Relaxed structures: P213 RhSi(100) on I4/mmm Sr4As2O(001)

1 cell of RhSi(100) on 1 of Sr4As2O(001), with [001] along [010]; the film is strained by +3.5% and +3.5% in the plane and −2.2% along its normal. The learned potential PET-MAD placed the film on the substrate, for up to three pairs of terminations. DFT then relaxed up to 6 Å on each side of the interface, with the rest of the substrate held and the rest of the film rigid, and the same atoms of each slab alone.

The interface (6 As, 3 O, 10 Rh, 10 Si and 12 Sr atoms), relaxed in r2SCAN+rVV10:
41
Lattice="4.8388 0 0 0 4.8388 0 0 0 48" pbc="T T F"
Sr 0.001 0.007 7.146
As 2.416 2.415 7.679
O 0 4.838 9.749
Sr 2.418 0 9.876
Sr 4.836 2.42 9.878
As 2.419 2.419 12.134
Sr 0 0 12.744
Sr 2.419 2.419 15.246
As 0 0 15.856
Sr 2.419 0 18.071
Sr 0 2.419 18.071
O 2.419 2.419 18.071
As 0 0 20.285
Sr 2.419 2.419 20.895
Sr 0 0 23.397
As 2.419 2.419 24.007
O 0.019 4.835 26.091
Sr 2.438 0.007 26.176
Sr 0.002 2.415 26.182
As 2.41 2.418 28.392
Sr 0.133 4.773 28.966
Rh 2.071 2.846 31.034
Si 2.789 0.476 31.251
Si 4.447 2.768 31.836
Rh 0.444 0.416 32.02
Si 1.932 1.934 33.318
Rh 2.869 4.266 33.364
Rh 4.255 1.86 34.237
Si 0.357 4.299 34.224
Si 2.778 0.367 35.622
Rh 1.824 2.794 35.579
Rh 0.49 0.399 36.535
Si 4.322 2.753 36.456
Rh 2.867 4.23 37.805
Si 1.916 1.869 37.879
Rh 4.218 1.861 38.688
Si 0.344 4.229 38.712
Rh 1.878 2.754 40.088
Si 2.714 0.298 40.233
Rh 0.295 0.328 40.83
Si 4.336 2.872 40.859

The strained slab of P213 RhSi(100) alone (10 Rh and 10 Si atoms), relaxed in r2SCAN+rVV10:
20
Lattice="4.8388 0 0 0 4.8388 0 0 0 23.04" pbc="T T F"
Si 2.842 0.489 6.744
Rh 2.054 2.767 6.73
Si 4.484 2.741 7.302
Rh 0.454 0.343 7.429
Si 1.984 1.838 8.86
Rh 2.939 4.306 8.884
Rh 4.355 1.849 9.705
Si 0.445 4.297 9.661
Si 2.85 0.376 11.114
Rh 1.894 2.787 11.062
Si 4.383 2.75 11.93
Rh 0.551 0.395 12.009
Rh 2.928 4.226 13.279
Si 1.978 1.865 13.353
Rh 4.28 1.857 14.162
Si 0.405 4.225 14.186
Rh 1.939 2.75 15.562
Si 2.776 0.295 15.707
Rh 0.356 0.325 16.304
Si 4.397 2.868 16.333
